Relaxed point defects in Pd7Al (Fm-3m)

Each is one defect in a periodic cell, named by the atoms that it adds and removes. Nearby atoms may have rearranged, and its site needn't be the most stable one. Unless it was free, the lattice is the bulk crystal's, which may come from another functional.

One interstitial B atom (Al8BPd56), relaxed in r2SCAN with the lattice free:
65
Lattice="7.8056 0 -7.8056 -7.8056 -7.8056 0 0 7.8056 -7.8056" pbc="T T T"
Pd 0 -1.945 -13.661
Pd 1.957 0.012 -13.661
Al 3.944 3.874 -11.752
Pd -1.935 -1.945 -11.726
Al 0.009 0.002 -11.717
Pd 1.957 1.946 -11.726
Pd 0 -5.841 -9.765
Pd -1.935 -3.906 -9.765
Pd -3.82 -1.947 -9.767
Pd 0.009 -1.947 -9.767
Pd -1.935 0.012 -9.77
Pd 1.959 0.003 -9.767
Pd 5.852 0.012 -9.765
Pd 0 1.946 -9.77
Pd 3.918 1.946 -9.765
Pd 1.959 3.832 -9.767
B 1.959 5.859 -9.767
Pd -0.012 -7.782 -7.796
Pd -1.944 -5.85 -7.815
Pd 1.957 -5.841 -7.808
Pd -3.876 -3.918 -7.796
Al 0.009 -3.896 -7.818
Pd -1.935 -1.949 -7.808
Pd 1.959 -1.947 -7.817
Pd 5.852 -1.945 -7.808
Al -3.862 0.038 -7.782
Pd 0.009 0.003 -7.817
Al 3.908 0.002 -7.818
Pd 1.961 1.946 -7.808
Pd -1.944 1.956 -7.816
Al -0.026 3.874 -7.782
Pd -5.847 -1.947 -7.741
Pd -1.944 -7.8 -5.865
Pd -3.894 -5.85 -5.865
Pd 0.006 -5.85 -5.865
Pd -5.845 -3.906 -5.855
Pd -1.944 -3.9 -5.865
Pd 1.957 -3.906 -5.874
Pd -3.888 -1.949 -5.855
Pd 0 -1.949 -5.874
Pd 3.918 -1.945 -5.874
Pd -1.944 0.004 -5.865
Pd 1.961 0.012 -5.874
Pd -3.895 1.956 -5.865
Pd 0.007 1.956 -5.865
Pd -1.944 3.907 -5.865
Pd 1.959 -1.947 -3.988
Pd -3.876 -7.782 -3.933
Pd -5.845 -5.841 -3.921
Pd -1.944 -5.85 -3.914
Pd -7.797 -3.897 -3.912
Al -3.898 -3.896 -3.911
Pd -0.012 -3.918 -3.933
Pd -5.847 -1.947 -3.912
Pd -1.953 -1.949 -3.921
Pd -3.897 0.003 -3.912
Al -0.026 0.038 -3.947
Pd -1.944 1.956 -3.913
Pd -5.847 -7.726 -1.962
Pd -3.888 -5.841 -1.964
Pd -5.847 -3.897 -1.962
Pd -1.953 -3.906 -1.964
Pd -3.897 -1.947 -1.962
Pd -0.068 -1.947 -1.962
Pd -3.897 -3.897 -0.012
